Relaxed structures from a DFT study of a C dangling bond (backed by three Si) near the interface of SiO2 on the polar faces of 4H-SiC

They can include metastable forms and reference structures, such as a clean host or a free molecule. Learned potentials proposed many of the starting structures, and made any amorphous part.

A reaction's end (C91H10O64Si120), relaxed in HSE06:
285
Lattice="11.0972 0 0 -0.4268 11.089 0 -0.8096 0.6209 25.9901" pbc="T T T"
C 4.039 4.637 0.517
C 3.143 7.636 0.631
C 4.927 1.628 0.678
C 0.938 5.303 0.73
C 6.124 6.876 0.718
C 8.249 9.048 0.711
C 10.828 0.13 0.785
C 7.937 1.062 0.77
C 1.873 2.386 0.767
C 9.987 3.06 0.81
C 7.008 3.899 0.807
C 9.158 6.085 0.815
C 0.164 8.302 0.817
C 5.263 9.851 0.85
C 2.318 10.559 0.754
Si 3.616 2.899 1.241
Si 2.727 5.857 1.17
Si 5.71 5.138 1.311
Si 7.022 10.349 1.308
Si 1.45 0.664 1.379
Si 6.572 2.186 1.391
Si 0.587 3.582 1.395
Si 8.714 4.333 1.407
Si -0.248 6.595 1.445
Si 7.826 7.335 1.36
Si 4.84 8.085 1.363
Si 1.879 8.829 1.353
Si 9.964 9.514 1.388
Si 3.996 11.076 1.444
Si 9.614 1.377 1.523
C 2.728 5.851 3.128
C 3.601 2.906 3.174
C 5.705 5.121 3.21
C 7.853 7.33 3.242
C 4.853 8.082 3.241
C 1.886 8.815 3.242
C 7.007 10.319 3.215
C 1.452 0.675 3.266
C 6.573 2.161 3.268
C 0.6 3.614 3.273
C 8.716 4.368 3.277
C -0.241 6.58 3.297
C 9.978 9.531 3.269
C 4.002 11.054 3.3
C 9.581 1.396 3.353
Si 2.322 4.134 3.827
Si 4.424 6.347 3.836
Si 6.148 0.441 3.889
Si 3.156 1.196 3.885
Si 0.193 1.901 3.93
Si 8.28 2.644 3.907
Si 5.287 3.397 3.86
Si 10.428 4.852 3.9
Si 7.417 5.604 3.864
Si 1.478 7.08 3.856
Si 9.562 7.812 3.895
Si 6.57 8.577 3.852
Si 3.581 9.316 3.889
Si 0.6 10.035 3.888
Si 8.707 10.758 3.914
C 2.328 4.134 5.739
C 4.436 6.35 5.737
C 6.573 8.573 5.747
C 6.154 0.424 5.773
C 3.163 1.185 5.78
C 0.186 1.904 5.803
C 8.281 2.641 5.783
C 5.295 3.389 5.757
C 10.428 4.857 5.776
C 7.425 5.604 5.754
C 1.478 7.081 5.751
C 9.569 7.815 5.776
C 3.59 9.311 5.777
C 0.606 10.038 5.782
C 8.707 10.761 5.79
Si 1.464 0.676 6.415
Si 9.564 1.403 6.393
Si 6.57 2.147 6.388
Si 3.595 2.904 6.399
Si 0.626 3.636 6.385
Si 8.713 4.37 6.379
Si 5.713 5.12 6.368
Si 2.746 5.852 6.388
Si -0.231 6.586 6.375
Si 7.849 7.335 6.369
Si 4.868 8.073 6.38
Si 1.89 8.805 6.397
Si 9.996 9.538 6.405
Si 7 10.284 6.407
Si 4.019 11.035 6.402
C 5.715 5.121 8.249
C -0.222 6.59 8.249
C 7.851 7.341 8.242
C 1.466 0.678 8.301
C 9.566 1.398 8.263
C 6.569 2.135 8.267
C 3.602 2.895 8.293
C 0.634 3.636 8.261
C 8.721 4.366 8.255
C 2.748 5.85 8.284
C 4.875 8.072 8.272
C 1.895 8.804 8.285
C 10 9.543 8.287
C 7.003 10.287 8.295
C 4.023 11.03 8.295
Si 6.981 3.867 8.839
Si 9.153 6.123 8.828
Si 7.864 0.926 8.921
Si 4.872 1.661 8.946
Si 1.899 2.409 8.93
Si 10.03 3.113 8.852
Si 4.023 4.617 8.923
Si 1.042 5.354 8.914
Si 6.154 6.84 8.893
Si 3.178 7.574 8.921
Si 0.187 8.308 8.906
Si 8.287 9.053 8.908
Si 5.298 9.792 8.927
Si 2.32 10.53 8.921
Si -0.675 11.274 8.914
C 10.047 3.099 10.711
C 6.977 3.855 10.687
C 9.156 6.128 10.674
C 7.872 0.93 10.828
C 1.901 2.417 10.833
C 4.031 4.616 10.826
C 1.045 5.349 10.821
C 6.159 6.837 10.786
C 3.187 7.575 10.823
C 0.187 8.301 10.793
C 8.289 9.051 10.799
C 5.303 9.791 10.828
C 2.32 10.53 10.806
C -0.675 11.281 10.802
C 4.873 1.658 10.87
Si 8.727 4.361 11.092
Si 1.466 0.681 11.409
Si 5.766 5.099 11.388
Si -0.263 6.567 11.398
Si 7.876 7.305 11.388
Si 1.891 8.805 11.421
Si 10.008 9.549 11.397
Si 7.015 10.286 11.44
Si 9.581 1.432 11.457
Si 6.6 2.171 11.451
Si 3.595 2.908 11.502
Si 0.597 3.628 11.459
Si 2.759 5.85 11.455
Si 4.896 8.067 11.465
Si 4.016 11.005 11.48
C 8.737 4.342 12.814
C 1.475 0.681 13.264
C 5.816 5.086 13.264
C -0.287 6.535 13.296
C 7.899 7.272 13.281
C 1.876 8.8 13.294
C 10.014 9.562 13.264
C 7.019 10.284 13.326
C 9.581 1.458 13.432
C 6.619 2.183 13.378
C 0.562 3.632 13.41
C 2.782 5.865 13.357
C 4.919 8.061 13.402
C 4.017 10.985 13.399
C 3.58 2.926 13.461
Si 10.19 4.797 13.844
Si 7.636 5.44 13.789
Si 9.594 7.817 13.842
Si 8.353 2.886 13.873
Si 4.555 6.303 13.916
Si 1.419 7.076 13.895
Si 0.616 10.05 13.883
Si 8.727 10.779 13.929
Si 6.168 0.434 13.957
Si 3.16 1.151 13.961
Si 0.226 1.878 13.99
Si 5.347 3.419 13.955
Si 2.247 4.202 14.039
Si 6.664 8.53 13.96
Si 3.556 9.22 14.03
C 8.716 4.412 15.13
H 1.26 7.145 15.343
O 4.803 6.169 15.543
O 9.542 7.945 15.471
O 0.669 10.215 15.527
O 6.064 0.446 15.571
O 2.957 1.025 15.591
O 0.441 1.662 15.648
O 5.515 3.632 15.584
O 6.998 8.562 15.589
O 3.338 8.947 15.647
O 8.736 10.514 15.558
O 2.003 4.489 15.654
Si 8.494 9.004 16.124
Si 1.534 0.541 16.219
H 8.698 4.454 16.215
Si 5.199 4.921 16.507
H 10.434 1.794 17.02
Si 6.25 0.744 17.131
Si 2.417 5.144 17.085
O 2.465 6.758 17.079
Si 3.101 8.251 17.106
O 7.473 1.78 17.294
O 3.896 4.582 17.397
O 6.294 5.284 17.631
O 8.773 8.943 17.689
O 4.917 1.434 17.75
O 4.559 8.198 17.788
O 6.125 10.398 17.829
O 1.227 11.482 17.819
O 10.055 1.566 17.879
O 2.107 9.095 18.062
Si 8.647 2.155 18.338
O 1.524 4.6 18.315
O 8.737 3.775 18.487
Si 5.614 9.078 18.62
O 8.973 6.472 18.691
Si 8.416 7.977 18.928
Si 1.502 10.313 18.936
O 6.804 8.071 19.039
Si 4.577 2.22 19.128
O 3.016 2.609 19.233
Si 5.907 5.036 19.225
O 5.515 3.483 19.38
Si 8.723 5.064 19.467
Si 1.91 3.706 19.623
O 8.251 1.424 19.725
H 4.856 5.927 19.697
O 0.112 9.983 19.675
O 4.91 9.605 19.957
O 0.557 2.993 20.147
O 7.248 5.223 20.112
O 2.542 10.668 20.146
O 4.971 1.194 20.302
O 9.083 8.564 20.261
O 9.814 4.832 20.626
Si 4.085 10.784 20.656
Si -0.963 9.644 20.831
O 2.462 4.635 20.857
H 3.674 7.332 21.128
Si 8.745 1.141 21.226
Si -0.477 3.577 21.259
O 9.294 10.942 21.307
O 9.593 2.432 21.702
O 1.036 6.634 21.752
H 3.992 7.538 21.767
O 7.404 0.949 22.127
O -0.218 8.957 22.096
Si 1.677 5.201 22.164
O 4.565 10.69 22.206
O 0.444 4.164 22.469
Si 0.187 7.556 22.774
Si 5.682 11.591 22.979
O 9.933 6.745 23.203
O 2.558 5.427 23.495
O 5.301 1.64 23.753
O 8.748 4.478 24.147
O 1.126 7.715 24.088
O 2.043 9.984 24.162
O 6.245 10.702 24.221
O 2.709 1.509 24.332
O 9.645 2.042 24.326
O 4.144 3.666 24.312
O 5.06 5.997 24.336
O 3.881 8.177 24.275
O 6.62 8.282 24.314
O 8.745 10.362 24.374
O -0.018 11.42 24.36
Si 9.541 5.875 24.496
Si 3.682 5.141 24.625
Si 4.139 2.136 24.766
Si 5.267 7.523 24.843
Si 2.367 8.527 24.752
Si 7.335 9.677 24.844
H 4.864 10.533 24.898
Si 1.5 11.302 24.879
Si 9.605 11.67 24.913
Si 8.728 3.14 25.084
O -0.159 5.632 25.322
O 7.378 2.172 25.39
O 8.53 6.801 25.372
O 4.086 10.669 25.471
H 0.986 3.014 25.662
H 6.222 4.497 25.703
H -0.665 8.88 25.713
